Relaxed structures: R-3m Bi(01-12) on Fm-3m ScSb(100)

4 cells of Bi(01-12) on 5 of ScSb(100), with [01-1-1] along [01-3]; the film is strained by +2.6% and −3.1% in the plane and +0.6% along its normal. The learned potential PET-MAD placed the film on the substrate, for up to three pairs of terminations. DFT then relaxed up to 6 Å on each side of the interface, with the rest of the substrate held and the rest of the film rigid, and the same atoms of each slab alone.

The interface (Bi32Sb20Sc20), relaxed in r2SCAN+rVV10:
72
Lattice="4.152 8.3039 0 -8.3039 4.152 0 0 0 35.84" pbc="T T F"
Sb 0 0.005 7.048
Sb -4.152 4.157 7.048
Sb -0.001 4.157 7.048
Sb -4.152 8.309 7.048
Sb 0 8.309 7.048
Sc -2.079 2.085 7.346
Sc -6.231 6.237 7.346
Sc -2.079 6.237 7.346
Sc 2.073 6.237 7.346
Sc -2.079 10.389 7.346
Sc 0.001 0.003 10.083
Sc -4.151 4.155 10.083
Sc 0.001 4.155 10.083
Sc -4.151 8.307 10.083
Sc 0.001 8.307 10.083
Sb -2.076 2.079 10.174
Sb -6.228 6.231 10.174
Sb -2.076 6.231 10.174
Sb 2.076 6.231 10.174
Sb -2.076 10.383 10.174
Sb -8.294 4.156 13.022
Sb -0.006 4.158 13.024
Sb -4.145 8.318 13.041
Sb -0.007 8.3 13.041
Sc -2.084 2.082 13.079
Sb -4.152 4.154 13.058
Sc -6.217 6.231 13.081
Sc -2.08 6.233 13.091
Sc 2.078 6.233 13.07
Sc -2.072 10.384 13.097
Sc 0.01 0.023 15.89
Sc -0.002 4.139 15.89
Sc -4.17 8.325 15.914
Sc 0.015 8.297 15.912
Sb -2.067 2.056 16.038
Sc -4.149 4.153 15.97
Sb 2.073 6.242 16.041
Sb -6.221 6.255 16.045
Sb -2.081 6.227 16.117
Sb -2.076 10.387 16.133
Bi -3.589 2.759 19.075
Bi -0.61 3.527 19.089
Bi -7.737 4.836 19.071
Bi -4.765 5.612 19.148
Bi -5.647 8.971 19.135
Bi -1.513 6.909 19.244
Bi 1.476 7.693 19.177
Bi -2.666 9.764 19.291
Bi -3.7 2.51 22.234
Bi -0.448 3.822 22.191
Bi -7.879 4.559 22.165
Bi -5.757 8.738 22.226
Bi -4.635 5.877 22.296
Bi -1.669 6.644 22.341
Bi 1.583 7.953 22.272
Bi -2.507 10.043 22.396
Bi -3.576 2.761 25.631
Bi -7.728 4.837 25.631
Bi -1.5 6.913 25.631
Bi -5.652 8.989 25.631
Bi -0.598 3.529 25.683
Bi -4.75 5.605 25.683
Bi 1.478 7.681 25.683
Bi -2.674 9.757 25.683
Bi -3.691 2.542 28.675
Bi -7.843 4.617 28.675
Bi -1.615 6.694 28.675
Bi -5.767 8.769 28.675
Bi -0.428 3.88 28.764
Bi -4.58 5.956 28.764
Bi 1.648 8.031 28.764
Bi -2.504 10.107 28.764

The strained slab of R-3m Bi(01-12) alone (Bi32), relaxed in r2SCAN+rVV10:
32
Lattice="4.152 8.3039 0 -8.3039 4.152 0 0 0 23.04" pbc="T T F"
Bi -3.55 2.855 6.689
Bi -7.702 4.931 6.689
Bi -1.474 7.007 6.689
Bi -5.626 9.083 6.689
Bi -0.589 3.586 6.919
Bi -4.741 5.662 6.92
Bi 1.486 7.738 6.919
Bi -2.665 9.813 6.919
Bi -3.681 2.581 9.751
Bi -7.833 4.657 9.751
Bi -1.605 6.733 9.751
Bi -5.757 8.809 9.751
Bi -0.432 3.89 9.961
Bi -4.584 5.966 9.961
Bi 1.644 8.042 9.961
Bi -2.508 10.118 9.961
Bi -3.576 2.784 13.229
Bi -7.728 4.86 13.229
Bi -1.5 6.936 13.229
Bi -5.652 9.012 13.229
Bi -0.598 3.552 13.281
Bi -4.75 5.628 13.281
Bi 1.478 7.704 13.281
Bi -2.675 9.78 13.281
Bi -3.691 2.564 16.273
Bi -7.843 4.64 16.273
Bi -1.615 6.716 16.273
Bi -5.767 8.792 16.273
Bi -0.428 3.902 16.362
Bi -4.58 5.978 16.362
Bi 1.648 8.054 16.362
Bi -2.504 10.13 16.362
